Relaxed point defects in Be2SnGeAs4 (I-4)

Each is one defect in a periodic cell, named by the atoms that it adds and removes. Nearby atoms may have rearranged, and its site needn't be the most stable one. Unless it was free, the lattice is the bulk crystal's, which may come from another functional.

Ni in place of one Sn atom (As24Be12Ge6NiSn5, charge +1, atomic moments summing to 0.8 μB), relaxed in r2SCAN:
48
Lattice="2.7544 -8.2633 -5.5395 2.7544 8.2633 -5.5395 8.2633 -2.7544 5.5395" pbc="T T T"
Be 5.48 -2.719 -8.27
Ge 8.24 0.01 -8.288
Be 5.533 2.729 -8.295
As 4.069 -3.924 -6.965
As 6.839 -1.428 -6.855
As 4.22 1.477 -6.844
Be 2.79 -2.719 -5.562
Be 8.202 2.686 -5.605
Sn 5.517 -5.504 -5.525
Be 8.227 -2.737 -5.495
Ni 5.507 -0.015 -5.539
Be 2.76 2.707 -5.482
Sn 5.499 5.494 -5.53
As 4.103 -1.303 -4.211
As 6.949 1.314 -4.239
As 3.915 -6.968 -4.107
As 7.106 -4.055 -4.086
As 12.62 -4.055 -4.113
As 9.471 -1.465 -4.102
As 3.895 4.061 -4.075
Be 8.279 -5.516 -2.781
Ge 5.519 -2.721 -2.784
Be 8.229 -0.065 -2.812
Be 2.768 -0.012 -2.794
Ge 5.457 2.693 -2.792
Ge 11.015 2.724 -2.763
Be 8.224 5.496 -2.776
Ge 11.066 -2.758 -2.719
As 4.198 -4.333 -1.453
As 1.318 -1.184 -1.455
As 9.7 1.096 -1.476
As 6.765 4.328 -1.476
As 9.699 -9.872 -1.438
As 6.835 -6.663 -1.434
As 9.719 -4.348 -1.425
As 6.822 -1.174 -1.425
As 4.173 1.13 -1.426
Sn 8.292 -8.245 0.003
Sn 8.224 -2.801 0.017
Be 0.013 -0.004 -0.026
Be 5.501 -0.019 -0.003
Sn 8.264 2.744 0.014
As 6.667 1.286 1.433
As 9.905 -6.793 1.466
As 6.609 -4.279 1.464
As 4.322 -1.307 1.453
As 9.827 -1.331 1.451
Ge 8.248 -0.009 2.779

Mn in place of one Ge atom (As24Be12Ge5MnSn6, charge +3, atomic moments summing to 2.4 μB), loosely relaxed in r2SCAN:
48
Lattice="2.7544 -8.2633 -5.5395 2.7544 8.2633 -5.5395 8.2633 -2.7544 5.5395" pbc="T T T"
Be 5.475 -2.723 -8.282
Ge 8.245 -0.007 -8.294
Be 5.513 2.74 -8.308
As 4.047 -3.912 -6.986
As 6.938 -1.59 -6.979
As 4.071 1.592 -6.982
Sn 5.514 -5.499 -5.528
Be 2.742 -2.753 -5.511
Be 8.247 -2.757 -5.548
Be 13.761 -2.77 -5.52
Sn 5.519 0.017 -5.507
Sn 11.007 -0.001 -5.518
Be 8.272 2.745 -5.531
Be 2.76 2.753 -5.541
Sn 5.505 5.482 -5.503
As 3.922 -6.986 -4.138
As 12.592 -4.056 -4.121
As 7.103 -4.044 -4.101
As 3.923 -1.47 -4.102
As 9.429 -1.485 -4.125
As 7.132 1.453 -4.052
As 3.912 4.048 -4.031
Be 8.262 -5.506 -2.777
Ge 11.028 -2.753 -2.759
Be 2.738 -0.032 -2.787
Mn 5.528 2.74 -2.796
Ge 11.016 2.744 -2.758
Ge 5.512 -2.755 -2.75
Be 8.306 -0.029 -2.75
As 6.817 -6.674 -1.471
As 4.199 -4.367 -1.457
As 9.711 -4.362 -1.462
As 1.313 -1.166 -1.451
As 4.215 1.177 -1.521
As 6.803 4.335 -1.515
As 6.83 -1.164 -1.441
As 9.721 1.156 -1.443
Sn 8.286 -2.756 0.019
Be 5.532 -0.018 0.011
Sn 8.25 2.748 -0.011
As 9.861 -6.81 1.422
As 6.697 -4.229 1.409
As 4.333 -1.28 1.417
As 9.858 -1.286 1.448
As 6.653 1.288 1.427
Be 5.52 -2.76 2.744
Ge 8.243 -0.001 2.777
As 6.937 -1.609 4.081

Mn in place of one Ge atom (As24Be12Ge5MnSn6, charge +1, atomic moments summing to 2.5 μB), loosely relaxed in r2SCAN:
48
Lattice="2.7544 -8.2633 -5.5395 2.7544 8.2633 -5.5395 8.2633 -2.7544 5.5395" pbc="T T T"
Be 5.489 -2.746 -8.264
Be 5.507 2.75 -8.312
As 4.054 -3.927 -6.97
As 6.958 -1.594 -6.969
As 4.064 1.584 -6.966
Sn 5.52 -5.532 -5.562
Be 8.241 -2.766 -5.54
Sn 5.524 0.013 -5.491
Sn 11.015 0 -5.528
Sn 5.501 5.495 -5.51
As 3.904 -6.968 -4.109
As 7.092 -4.07 -4.108
As 12.623 -4.066 -4.111
As 3.914 -1.469 -4.103
As 9.412 -1.469 -4.114
As 7.141 1.454 -4.062
As 3.903 4.056 -4.053
Ge 5.498 -8.264 -2.781
Be 8.265 -5.512 -2.784
Ge 5.505 -2.766 -2.775
Ge 11.026 -2.759 -2.771
Be 2.722 -0.028 -2.818
Mn 5.529 2.75 -2.779
Be 8.286 -0.03 -2.734
As 4.206 1.154 -1.497
As 6.825 4.359 -1.477
As 9.711 -9.852 -1.429
As 6.811 -6.678 -1.445
As 4.195 -4.352 -1.427
As 9.718 -4.352 -1.447
As 1.314 -1.166 -1.428
As 6.815 -1.178 -1.439
As 9.713 1.171 -1.438
Be 5.524 -5.503 -0.026
Be 11.012 -5.52 -0.016
Sn 8.263 -2.766 0.001
Be 5.518 -0.009 -0.028
Be 11.015 0.002 -0.007
Sn 8.243 2.75 -0.005
As 9.865 -6.81 1.441
As 6.678 -4.22 1.445
As 4.351 -1.296 1.438
As 9.851 -1.294 1.429
As 6.655 1.289 1.422
Be 5.532 -2.74 2.74
Ge 8.274 -5.514 2.765
Ge 8.256 0.001 2.755
Be 8.266 -2.765 5.521

Mn in place of one Ge atom (As24Be12Ge5MnSn6, charge -1, atomic moments summing to 3.8 μB), relaxed in r2SCAN:
48
Lattice="2.7544 -8.2633 -5.5395 2.7544 8.2633 -5.5395 8.2633 -2.7544 5.5395" pbc="T T T"
Be 5.524 -2.783 -8.303
Ge 8.264 -0.019 -8.301
Be 5.506 2.745 -8.31
As 4.08 -3.921 -6.96
As 6.965 -1.609 -6.96
As 4.052 1.598 -6.968
Be 2.762 -2.754 -5.555
Sn 5.514 -5.562 -5.542
Be 8.293 -2.762 -5.543
Sn 5.535 0.028 -5.522
Sn 5.477 5.481 -5.519
As 3.907 -6.981 -4.081
As 7.096 -4.06 -4.115
As 12.63 -4.065 -4.083
As 3.916 -1.447 -4.112
As 9.421 -1.445 -4.097
As 7.141 1.494 -4.146
As 3.878 4.016 -4.141
Be 8.284 -5.515 -2.81
Ge 5.5 -2.757 -2.781
Ge 11.032 -2.75 -2.765
Be 2.739 -0.014 -2.761
Be 8.236 0.023 -2.777
Ge 11.002 2.746 -2.766
Mn 5.506 2.754 -2.747
Be 8.288 5.501 -2.743
As 6.85 -6.675 -1.47
As 9.666 1.164 -1.452
As 9.733 -9.849 -1.429
As 4.202 -4.35 -1.439
As 9.71 -4.345 -1.445
As 1.304 -1.179 -1.445
As 6.795 -1.159 -1.44
As 4.168 1.123 -1.429
As 6.866 4.357 -1.431
Be 5.546 -5.525 -0.052
Sn 8.269 -8.265 -0.001
Sn 8.261 -2.745 -0.004
Be 0.015 -0.018 -0.006
Be 5.45 -0.034 0.002
Be 10.976 0.021 -0.039
Sn 8.26 2.782 0.012
As 9.858 -6.805 1.441
As 6.674 -4.212 1.423
As 9.855 -1.294 1.432
As 6.669 1.279 1.417
As 4.342 -1.342 1.468
Ge 8.273 0.014 2.772

Mn in place of one Ge atom (As24Be12Ge5MnSn6, charge -3, atomic moments summing to 4 μB), loosely relaxed in r2SCAN:
48
Lattice="2.7544 -8.2633 -5.5395 2.7544 8.2633 -5.5395 8.2633 -2.7544 5.5395" pbc="T T T"
Be 5.509 -2.755 -8.349
Ge 8.262 -0.017 -8.305
Be 5.504 2.741 -8.298
As 4.09 -3.905 -6.968
As 6.955 -1.635 -6.975
As 4.064 1.614 -6.941
Sn 5.529 -5.573 -5.555
Be 2.771 -2.765 -5.556
Be 8.311 -2.737 -5.546
Sn 5.573 0.018 -5.516
Sn 11.016 0.002 -5.534
Sn 5.451 5.484 -5.51
As 3.883 -6.967 -4.084
As 7.12 -4.059 -4.126
As 12.626 -4.039 -4.083
As 3.909 -1.451 -4.116
As 9.417 -1.452 -4.074
As 7.169 1.442 -4.124
As 3.844 4.057 -4.113
Be 8.285 -5.518 -2.82
Ge 5.498 -2.776 -2.773
Ge 11.032 -2.738 -2.756
Be 2.749 -0.022 -2.762
Be 8.265 0.001 -2.81
Mn 5.509 2.746 -2.766
Ge 10.995 2.749 -2.765
Be 8.268 5.503 -2.728
As 6.855 -6.646 -1.475
As 1.298 -1.149 -1.454
As 9.73 -9.854 -1.438
As 4.188 -4.376 -1.414
As 9.715 -4.369 -1.44
As 6.809 -1.156 -1.446
As 4.183 1.084 -1.424
As 9.657 1.149 -1.447
As 6.833 4.398 -1.415
Be 5.537 -5.558 -0.036
Sn 8.256 -2.757 0.005
Be 5.455 -0.058 -0.008
Be 0.005 -0.001 -0.011
Be 10.984 0.049 -0.027
Sn 8.243 2.807 -0.008
As 9.88 -6.806 1.446
As 6.639 -4.217 1.431
As 9.88 -1.297 1.427
As 6.654 1.284 1.401
As 4.361 -1.348 1.463
Ge 8.277 0.019 2.759

Mn in place of one Ge atom (As24Be12Ge5MnSn6, charge -2, atomic moments summing to 4.4 μB), relaxed in r2SCAN:
48
Lattice="2.7544 -8.2633 -5.5395 2.7544 8.2633 -5.5395 8.2633 -2.7544 5.5395" pbc="T T T"
Be 5.506 -2.748 -8.347
Ge 8.262 -0.021 -8.307
Be 5.504 2.742 -8.301
As 4.09 -3.916 -6.967
As 6.953 -1.611 -6.973
As 4.061 1.6 -6.942
Sn 5.537 -5.571 -5.566
Be 2.767 -2.765 -5.556
Be 8.31 -2.732 -5.544
Sn 5.57 0.025 -5.51
Sn 11.019 -0.005 -5.536
Sn 5.448 5.478 -5.502
As 3.913 -6.965 -4.089
As 7.101 -4.058 -4.123
As 12.612 -4.043 -4.086
As 3.924 -1.456 -4.117
As 9.43 -1.444 -4.071
As 7.164 1.44 -4.119
As 3.846 4.065 -4.11
Be 8.287 -5.521 -2.818
Ge 5.497 -2.775 -2.773
Ge 11.035 -2.738 -2.763
Be 2.746 -0.028 -2.761
Be 8.261 0.001 -2.807
Ge 10.992 2.742 -2.756
Mn 5.51 2.752 -2.766
Be 8.274 5.503 -2.731
As 6.852 -6.674 -1.476
As 1.301 -1.174 -1.451
As 9.736 -9.837 -1.441
As 4.19 -4.357 -1.416
As 9.717 -4.349 -1.442
As 6.808 -1.175 -1.443
As 4.178 1.088 -1.43
As 9.654 1.16 -1.445
As 6.837 4.403 -1.416
Be 5.535 -5.563 -0.036
Sn 8.259 -2.758 0.006
Be 5.452 -0.054 -0.008
Be 0.009 -0.005 -0.009
Be 10.985 0.05 -0.024
Sn 8.239 2.812 -0.016
As 9.853 -6.807 1.444
As 6.66 -4.223 1.43
As 9.863 -1.298 1.429
As 6.674 1.283 1.399
As 4.342 -1.347 1.462
Ge 8.279 0.025 2.76

Mn in place of one Ge atom (As24Be12Ge5MnSn6, atomic moments summing to 3.1 μB), loosely relaxed in r2SCAN:
48
Lattice="2.7544 -8.2633 -5.5395 2.7544 8.2633 -5.5395 8.2633 -2.7544 5.5395" pbc="T T T"
Be 5.493 -2.741 -8.265
Be 5.514 2.747 -8.307
As 4.052 -3.912 -6.973
As 6.955 -1.577 -6.957
As 4.073 1.589 -6.955
Sn 5.498 -5.546 -5.567
Be 8.266 -2.768 -5.567
Sn 5.528 0.026 -5.477
Be 2.75 2.747 -5.524
Sn 5.505 5.479 -5.497
As 3.912 -6.976 -4.093
As 7.087 -4.069 -4.13
As 12.61 -4.058 -4.104
As 3.902 -1.47 -4.111
As 9.437 -1.477 -4.118
As 7.153 1.487 -4.074
As 3.905 4.036 -4.042
Ge 5.512 -8.257 -2.763
Be 8.266 -5.512 -2.811
Ge 5.491 -2.772 -2.784
Be 2.69 -0.066 -2.774
Be 8.283 -0.025 -2.751
Ge 11.004 2.733 -2.761
Ge 11.032 -2.759 -2.746
Mn 5.527 2.742 -2.707
As 9.704 -4.354 -1.453
As 6.802 -1.178 -1.46
As 4.136 1.13 -1.522
As 6.877 4.394 -1.519
As 9.741 -9.833 -1.437
As 6.838 -6.668 -1.447
As 4.204 -4.363 -1.422
As 1.287 -1.209 -1.415
As 9.703 1.144 -1.424
Be 5.479 -0.01 -0.053
Sn 8.274 -8.26 0.001
Be 5.541 -5.516 -0.015
Be 11.003 -5.519 -0.017
Sn 8.261 -2.756 -0.018
Be 0.007 -0.011 -0.007
Sn 8.253 2.777 -0.021
As 6.688 -4.207 1.432
As 4.349 -1.288 1.439
As 9.844 -1.318 1.434
As 6.654 1.294 1.392
As 9.857 -6.811 1.453
Be 5.568 -2.707 2.75
Ge 8.265 0.021 2.744
